Relaxed surfaces of SbONaCa2 (P4/mmm)

Miller indices refer to the conventional cell with roughly a = 4.8 Å, c = 4.7 Å. A slab's termination, or an adsorbate's site, needn't be the most stable one. Unless it was free, the lattice is the bulk crystal's, which may come from another functional.

A (101) slab (20 Ca, 10 Na, 10 O and 10 Sb atoms), relaxed in r2SCAN+rVV10:
50
Lattice="6.6349 0 0 0 9.5042 0 0 0 31.6017" pbc="T T F"
Na 4.504 0 7.749
Ca 1.996 4.752 7.931
O 0.189 4.752 9.116
O 6.384 0 9.236
Ca 0.044 2.242 9.204
Sb 3.341 2.377 9.167
Sb 3.341 7.128 9.167
Ca 0.044 7.262 9.204
Na 1.669 0 10.678
Ca 4.955 4.752 10.67
Ca 4.907 0 10.926
Na 1.572 4.752 10.953
O 3.197 0 12.507
Ca 3.236 2.397 12.486
Sb 6.551 2.387 12.477
O 3.243 4.752 12.49
Ca 3.236 7.107 12.486
Sb 6.551 7.118 12.477
Ca 1.512 0 14.116
Na 4.883 4.752 14.108
Na 4.818 0 14.165
Ca 1.558 4.752 14.172
O 6.449 0 15.799
Sb 3.145 2.376 15.801
Ca 6.463 2.376 15.801
O 6.476 4.752 15.803
Sb 3.145 7.128 15.801
Ca 6.463 7.128 15.801
Ca 4.732 0 17.429
Na 1.473 4.752 17.437
Na 1.408 0 17.493
Ca 4.778 4.752 17.486
O 3.047 0 19.112
Ca 3.054 2.355 19.116
Sb 6.375 2.365 19.125
O 3.093 4.752 19.095
Ca 3.054 7.15 19.116
Sb 6.375 7.139 19.125
Na 4.719 0 20.648
Ca 1.383 4.752 20.676
Ca 1.336 0 20.931
Na 4.621 4.752 20.924
Sb 2.949 2.375 22.435
Ca 6.246 2.51 22.397
O 6.541 4.752 22.366
Ca 6.246 6.994 22.397
Sb 2.949 7.129 22.435
O 6.101 0 22.486
Ca 4.294 0 23.67
Na 1.786 4.752 23.852

A (101) slab (10 Ca, 5 Na, 5 O and 5 Sb atoms), relaxed in r2SCAN+rVV10 with the first 10 atoms held:
25
Lattice="4.7521 0 0 0 6.6349 0 0 0 29.9435" pbc="T T F"
Sb 2.376 3.145 12.485
O 0 6.463 12.485
Ca 2.376 6.463 12.485
Na 0 1.443 14.143
Ca 0 4.761 14.143
O 0 3.059 15.801
Ca 2.376 3.059 15.801
Sb 2.376 6.376 15.801
Ca 0 1.357 17.459
Na 0 4.675 17.459
Na 0 1.676 7.325
Ca 0 4.923 7.658
O 0 3.266 9.112
Sb 2.376 6.567 9.066
Ca 2.376 3.215 9.284
Ca 0 1.477 10.846
Na 0 4.8 10.906
Sb 2.376 2.966 19.031
O 0 6.335 19.059
Ca 2.376 6.303 19.147
Ca 0 4.534 20.797
Na 0 1.255 20.909
O 0 3.004 22.286
Sb 2.376 6.199 22.429
Ca 2.376 2.861 22.671

A (100) slab (6 Ca, 3 Na, 3 O and 3 Sb atoms), relaxed in r2SCAN+rVV10 with the first 5 atoms held:
15
Lattice="4.6303 0 0 0 4.7521 0 0 0 26.9003" pbc="T T F"
O 0 0 12.262
Na 2.315 0 12.262
Ca 0 2.376 12.262
Ca 0 0 14.638
Sb 2.315 2.376 14.638
Na 2.315 0 7.511
Ca 0 2.376 7.51
O 0 0 7.625
Sb 2.315 2.376 9.783
Ca 0 0 9.903
O 0 0 16.996
Ca 0 2.376 17.043
Na 2.315 0 17.055
Sb 2.315 2.376 19.321
Ca 0 0 19.407

A (112) slab (12 Ca, 6 Na, 6 O and 6 Sb atoms), relaxed in r2SCAN+rVV10:
30
Lattice="6.7205 0 0 0 8.1612 0 0 0 26.4587" pbc="T T F"
Ca 4.48 6.868 7.784
Na 0.249 1.16 8.438
Sb 3.435 1.459 8.455
O 3.512 5.29 8.688
Ca 1.786 4.1 9.367
Ca 5.035 3.978 9.605
O 0.088 2.634 10.295
Sb 6.674 6.684 10.256
Na 3.166 6.72 10.429
Ca 5.076 1.175 11.262
Ca 1.739 1.295 11.3
Na 0.071 3.921 12.279
O 3.36 8.016 12.295
Sb 3.362 3.943 12.354
Ca 5.013 6.597 13.191
Ca 1.653 6.678 13.268
Sb 0.002 1.171 14.105
Na 3.431 1.193 14.18
O 0 5.259 14.163
Ca 5.099 3.819 15.159
Ca 1.716 3.939 15.197
Na 6.526 6.555 16.03
O 3.449 2.48 16.163
Sb 3.314 6.591 16.202
Ca 1.675 1.136 16.854
Ca 5.147 1.014 17.092
O 0.152 7.985 17.771
Sb 0.075 3.655 18.004
Na 3.609 3.954 18.021
Ca 1.119 6.407 18.675

A (110) slab (10 Ca, 5 Na, 5 O and 5 Sb atoms), relaxed in r2SCAN+rVV10:
25
Lattice="4.6303 0 0 0 6.7205 0 0 0 31.8213" pbc="T T F"
Ca 0 1.607 7.878
Sb 2.315 0.072 9.109
Na 2.315 3.52 9.203
O 0 3.19 9.298
Ca 0 5.077 10.665
Ca 0 1.71 11.026
Sb 2.315 3.397 12.546
Na 2.315 6.678 12.549
O 0 6.703 12.554
Ca 0 5.024 14.193
Ca 0 1.664 14.264
O 0 3.343 15.911
Na 2.315 3.384 15.911
Sb 2.315 6.719 15.911
Ca 0 1.664 17.557
Ca 0 5.024 17.629
Sb 2.315 3.397 19.275
O 0 6.703 19.267
Na 2.315 6.678 19.272
Ca 0 1.71 20.795
Ca 0 5.077 21.157
O 0 3.19 22.523
Na 2.315 3.52 22.618
Sb 2.315 0.072 22.712
Ca 0 1.607 23.943
